Relaxed structures from a DFT study of CCHCC adsorbed on Ru(10-11)

They can include metastable forms and reference structures, such as a clean host or a free molecule. Learned potentials proposed many of the starting structures, and made any amorphous part.

A slab (C4HRu56), relaxed in rev-vdW-DF2 with the first 28 atoms held:
61
Lattice="9.7555 0 0 -4.8777 9.4871 0 0 0 22.5" pbc="T T F"
Ru 3.493 0 6
Ru 8.371 1.355 6
Ru 3.493 2.711 6
Ru -1.385 4.066 6
Ru 3.493 5.421 6
Ru -1.385 6.777 6
Ru 3.493 8.132 6
Ru 0.866 0 6.343
Ru 5.743 1.355 6.343
Ru 0.866 2.711 6.343
Ru 5.744 4.066 6.343
Ru 0.866 5.421 6.343
Ru 5.744 6.777 6.343
Ru 0.866 8.132 6.343
Ru 7.241 0 8.058
Ru 2.363 1.355 8.058
Ru 7.241 2.711 8.058
Ru 2.363 4.066 8.058
Ru -2.515 5.421 8.058
Ru 2.363 6.777 8.058
Ru -2.515 8.132 8.058
Ru 4.614 0 8.401
Ru -0.264 1.355 8.401
Ru 4.614 2.711 8.401
Ru -0.264 4.066 8.401
Ru 4.614 5.421 8.401
Ru -0.264 6.777 8.401
Ru 4.614 8.132 8.401
Ru 6.091 1.363 10.104
Ru 6.093 4.059 10.135
Ru 1.215 5.429 10.129
Ru 6.105 6.771 10.129
Ru 1.23 0.001 10.158
Ru 1.241 2.732 10.154
Ru 1.214 8.149 10.155
Ru 8.336 0.002 10.504
Ru 3.466 1.351 10.473
Ru 8.348 2.704 10.474
Ru 3.473 4.083 10.481
Ru -1.404 5.409 10.503
Ru 3.47 6.795 10.484
Ru -1.421 8.125 10.473
Ru 5.025 0.016 12.14
Ru 5.028 2.695 12.127
Ru 4.995 5.421 12.144
Ru 0.115 6.798 12.14
Ru 0.202 1.424 12.19
Ru 0.117 4.083 12.222
Ru 4.997 8.092 12.203
Ru 2.437 2.795 12.441
Ru 2.322 5.436 12.42
Ru -2.527 6.74 12.417
Ru 2.318 8.108 12.43
Ru 7.223 1.304 12.539
Ru 7.209 4.145 12.504
Ru -2.465 9.463 12.501
C -1.219 2.953 13.414
C -4.228 9.37 13.602
C 8.707 1.658 13.918
C 0.194 1.025 14.334
H 0.86 1.558 15.025

A slab (C4HRu56), relaxed in rev-vdW-DF2 with the first 28 atoms held:
61
Lattice="9.7555 0 0 -4.8777 9.4871 0 0 0 22.5" pbc="T T F"
Ru 3.493 0 6
Ru 8.371 1.355 6
Ru 3.493 2.711 6
Ru -1.385 4.066 6
Ru 3.493 5.421 6
Ru -1.385 6.777 6
Ru 3.493 8.132 6
Ru 0.866 0 6.343
Ru 5.743 1.355 6.343
Ru 0.866 2.711 6.343
Ru 5.744 4.066 6.343
Ru 0.866 5.421 6.343
Ru 5.744 6.777 6.343
Ru 0.866 8.132 6.343
Ru 7.241 0 8.058
Ru 2.363 1.355 8.058
Ru 7.241 2.711 8.058
Ru 2.363 4.066 8.058
Ru -2.515 5.421 8.058
Ru 2.363 6.777 8.058
Ru -2.515 8.132 8.058
Ru 4.614 0 8.401
Ru -0.264 1.355 8.401
Ru 4.614 2.711 8.401
Ru -0.264 4.066 8.401
Ru 4.614 5.421 8.401
Ru -0.264 6.777 8.401
Ru 4.614 8.132 8.401
Ru 6.094 1.362 10.131
Ru 6.088 4.061 10.13
Ru 1.223 5.428 10.146
Ru 1.247 2.727 10.152
Ru 6.083 6.78 10.153
Ru 1.211 8.145 10.155
Ru -3.637 9.474 10.155
Ru 8.364 0.019 10.494
Ru 3.467 1.345 10.476
Ru 8.36 2.708 10.456
Ru 3.469 4.092 10.461
Ru -1.406 5.415 10.498
Ru 3.456 6.787 10.493
Ru -1.395 8.1 10.461
Ru 5.006 0.012 12.138
Ru 4.989 2.718 12.127
Ru 4.986 5.413 12.142
Ru 0.128 6.803 12.149
Ru 4.983 8.109 12.141
Ru 0.146 1.364 12.162
Ru 0.099 4.087 12.207
Ru 2.348 5.462 12.433
Ru -2.551 6.765 12.421
Ru 2.335 8.155 12.426
Ru 7.234 1.357 12.485
Ru 2.404 2.75 12.512
Ru 7.187 4.102 12.461
Ru -2.488 9.418 12.519
C -1.212 2.774 13.32
C 1.628 1.149 13.834
C 0.959 2.273 14.061
C -0.169 3.154 14.247
H -0.252 3.861 15.076

A slab (C4HRu56), relaxed in rev-vdW-DF2 with the first 28 atoms held:
61
Lattice="9.7555 0 0 -4.8777 9.4871 0 0 0 22.5" pbc="T T F"
Ru 3.493 0 6
Ru 8.371 1.355 6
Ru 3.493 2.711 6
Ru -1.385 4.066 6
Ru 3.493 5.421 6
Ru -1.385 6.777 6
Ru 3.493 8.132 6
Ru 0.866 0 6.343
Ru 5.743 1.355 6.343
Ru 0.866 2.711 6.343
Ru 5.744 4.066 6.343
Ru 0.866 5.421 6.343
Ru 5.744 6.777 6.343
Ru 0.866 8.132 6.343
Ru 7.241 0 8.058
Ru 2.363 1.355 8.058
Ru 7.241 2.711 8.058
Ru 2.363 4.066 8.058
Ru -2.515 5.421 8.058
Ru 2.363 6.777 8.058
Ru -2.515 8.132 8.058
Ru 4.614 0 8.401
Ru -0.264 1.355 8.401
Ru 4.614 2.711 8.401
Ru -0.264 4.066 8.401
Ru 4.614 5.421 8.401
Ru -0.264 6.777 8.401
Ru 4.614 8.132 8.401
Ru 6.1 1.37 10.137
Ru 6.103 4.063 10.127
Ru 1.225 5.423 10.134
Ru 1.25 2.733 10.171
Ru 6.087 6.783 10.151
Ru 1.21 8.145 10.15
Ru -3.632 9.481 10.173
Ru 3.486 4.118 10.42
Ru -1.394 8.099 10.444
Ru 8.364 0.019 10.491
Ru 3.465 1.348 10.461
Ru -1.384 2.712 10.49
Ru -1.404 5.404 10.497
Ru 3.459 6.798 10.484
Ru 4.978 2.736 12.11
Ru 4.951 5.433 12.134
Ru 0.121 6.782 12.141
Ru 4.987 8.116 12.141
Ru 0.113 9.484 12.132
Ru 0.133 1.315 12.222
Ru 0.145 4.046 12.279
Ru 2.334 5.404 12.423
Ru -2.556 6.784 12.42
Ru 2.322 8.13 12.423
Ru 7.206 1.303 12.473
Ru 2.457 2.711 12.501
Ru 7.171 4.182 12.477
Ru -2.471 9.429 12.537
C 8.148 2.815 13.461
C 1.684 1.371 13.74
C -0.278 2.735 13.859
C 0.447 1.616 14.402
H 0.002 0.947 15.148

A slab (C4HRu56), relaxed in rev-vdW-DF2 with the first 28 atoms held:
61
Lattice="9.7555 0 0 -4.8777 9.4871 0 0 0 22.5" pbc="T T F"
Ru 3.493 0 6
Ru 8.371 1.355 6
Ru 3.493 2.711 6
Ru -1.385 4.066 6
Ru 3.493 5.421 6
Ru -1.385 6.777 6
Ru 3.493 8.132 6
Ru 0.866 0 6.343
Ru 5.743 1.355 6.343
Ru 0.866 2.711 6.343
Ru 5.744 4.066 6.343
Ru 0.866 5.421 6.343
Ru 5.744 6.777 6.343
Ru 0.866 8.132 6.343
Ru 7.241 0 8.058
Ru 2.363 1.355 8.058
Ru 7.241 2.711 8.058
Ru 2.363 4.066 8.058
Ru -2.515 5.421 8.058
Ru 2.363 6.777 8.058
Ru -2.515 8.132 8.058
Ru 4.614 0 8.401
Ru -0.264 1.355 8.401
Ru 4.614 2.711 8.401
Ru -0.264 4.066 8.401
Ru 4.614 5.421 8.401
Ru -0.264 6.777 8.401
Ru 4.614 8.132 8.401
Ru 1.213 0.004 10.127
Ru 1.212 2.704 10.134
Ru 6.111 4.073 10.133
Ru 6.121 1.374 10.155
Ru 1.206 5.425 10.155
Ru 6.09 6.79 10.152
Ru 1.244 8.117 10.16
Ru 3.473 1.366 10.459
Ru -1.405 2.732 10.463
Ru 3.462 4.058 10.497
Ru -1.414 5.429 10.49
Ru 3.485 6.738 10.452
Ru -1.402 8.149 10.482
Ru 3.464 9.474 10.477
Ru 0.103 1.359 12.136
Ru 0.119 4.057 12.144
Ru 5.003 5.436 12.14
Ru 0.11 6.75 12.138
Ru 4.989 8.135 12.139
Ru 5.029 0.003 12.161
Ru 5.014 2.75 12.197
Ru 7.237 4.115 12.429
Ru 2.329 5.413 12.426
Ru -2.544 6.793 12.422
Ru 7.305 1.403 12.545
Ru 2.328 2.726 12.471
Ru 2.371 8.073 12.529
Ru -2.535 9.458 12.485
C 3.605 1.339 13.393
C 1.526 9.367 13.728
C 4.856 1.56 13.887
C 6.086 1.037 14.473
H 6.533 1.411 15.399

A slab (C4HRu56), relaxed in rev-vdW-DF2 with the first 28 atoms held:
61
Lattice="9.7555 0 0 -4.8777 9.4871 0 0 0 22.5" pbc="T T F"
Ru 3.493 0 6
Ru 8.371 1.355 6
Ru 3.493 2.711 6
Ru -1.385 4.066 6
Ru 3.493 5.421 6
Ru -1.385 6.777 6
Ru 3.493 8.132 6
Ru 0.866 0 6.343
Ru 5.743 1.355 6.343
Ru 0.866 2.711 6.343
Ru 5.744 4.066 6.343
Ru 0.866 5.421 6.343
Ru 5.744 6.777 6.343
Ru 0.866 8.132 6.343
Ru 7.241 0 8.058
Ru 2.363 1.355 8.058
Ru 7.241 2.711 8.058
Ru 2.363 4.066 8.058
Ru -2.515 5.421 8.058
Ru 2.363 6.777 8.058
Ru -2.515 8.132 8.058
Ru 4.614 0 8.401
Ru -0.264 1.355 8.401
Ru 4.614 2.711 8.401
Ru -0.264 4.066 8.401
Ru 4.614 5.421 8.401
Ru -0.264 6.777 8.401
Ru 4.614 8.132 8.401
Ru 6.094 1.37 10.143
Ru 6.106 4.07 10.13
Ru 6.09 6.768 10.133
Ru 1.23 8.145 10.124
Ru -3.642 9.482 10.114
Ru 1.235 2.705 10.159
Ru 1.231 5.439 10.15
Ru 8.35 0.021 10.481
Ru 3.475 1.354 10.475
Ru 8.35 2.716 10.479
Ru 3.471 4.073 10.471
Ru -1.399 5.414 10.487
Ru 3.467 6.787 10.472
Ru -1.398 8.114 10.482
Ru 5.002 0.018 12.143
Ru 5.024 2.724 12.128
Ru 5.006 5.425 12.127
Ru 4.985 8.126 12.132
Ru 0.14 1.332 12.202
Ru 0.167 4.052 12.206
Ru 0.111 6.766 12.252
Ru 2.32 0.021 12.412
Ru 2.419 2.712 12.442
Ru 2.39 5.42 12.435
Ru 2.309 8.112 12.423
Ru 7.235 1.27 12.509
Ru -2.543 6.91 12.478
Ru 7.264 4.105 12.56
C -1.09 2.327 13.473
C -1.217 5.804 13.461
C -0.886 3.585 13.958
C -1.501 4.773 14.433
H -2.065 4.902 15.362
